Relaxed point defects in GaSi3Zn4Ir8 (I4/mmm)

Each is one defect in a periodic cell, named by the atoms that it adds and removes. Nearby atoms may have rearranged, and its site needn't be the most stable one. Unless it was free, the lattice is the bulk crystal's, which may come from another functional.

One interstitial H atom (Ga4HIr32Si12Zn16), relaxed in r2SCAN with the lattice free:
65
Lattice="-5.9123 5.9123 0 -5.9303 -0.018 -12.0835 -23.7212 -0.0719 -24.167" pbc="T T T"
Si -26.691 -0.076 -33.229
Si -29.66 2.893 -33.229
Ir -31.105 4.391 -31.796
Ir -28.21 1.374 -31.726
Zn -26.702 -0.057 -30.226
Zn -29.641 2.882 -30.226
Ga -26.684 2.9 -30.191
Ir -25.193 1.401 -28.668
Ir -28.183 4.391 -28.668
Zn -23.726 -0.054 -27.171
Si -20.761 -0.058 -27.18
Zn -26.691 2.893 -27.222
Si -23.73 2.911 -27.18
Ir -25.234 1.435 -25.697
Ir -22.222 1.45 -25.731
Ir -28.149 4.349 -25.697
Ir -25.23 4.354 -25.688
Ga -23.706 -0.034 -24.163
Zn -20.764 -0.044 -24.163
Ga -17.801 -0.042 -24.163
Si -20.827 2.845 -24.163
Zn -23.716 2.908 -24.163
Ir -22.222 1.45 -22.594
Ir -19.332 1.489 -22.607
Ir -22.182 4.339 -22.607
Ir -25.23 4.354 -22.637
Zn -17.797 -0.037 -21.225
Si -14.839 -0.027 -21.11
Si -17.786 2.92 -21.11
Zn -20.761 2.911 -21.007
Ir -16.336 1.423 -19.671
Ir -19.226 1.399 -19.633
Ir -22.272 4.446 -19.633
Ir -19.224 4.447 -19.512
Si -17.801 -0.041 -18.136
Zn -14.842 -0.022 -18.099
Si -11.87 -0.023 -18.106
Zn -17.781 2.918 -18.099
Ir -16.35 1.41 -16.6
Ir -13.295 1.417 -16.609
Ir -16.342 4.464 -16.609
Ir -19.245 4.427 -16.53
Zn -14.83 2.929 -15.235
Zn -11.866 -0.019 -15.017
Ir -13.363 4.396 -13.826
Ir -13.402 1.507 -13.635
Ir -10.355 1.492 -13.603
Ir -16.252 4.357 -13.635
Zn -11.892 2.952 -12.079
Si -8.896 2.95 -12.079
H -13.382 4.377 -12.079
Zn -14.807 5.867 -12.079
Ir -10.355 1.492 -10.555
Ir -7.444 1.489 -10.545
Ir -10.358 4.403 -10.545
Ir -13.363 4.396 -10.333
Zn -5.935 0 -9.071
Zn -8.9 2.947 -9.02
Ir -7.402 1.454 -7.574
Ir -10.392 4.445 -7.574
Ga -8.893 2.954 -6.051
Ir -7.363 4.483 -4.646
Ir -4.475 1.459 -4.488
Si -2.978 0.009 -3.048
Si -5.925 2.956 -3.048
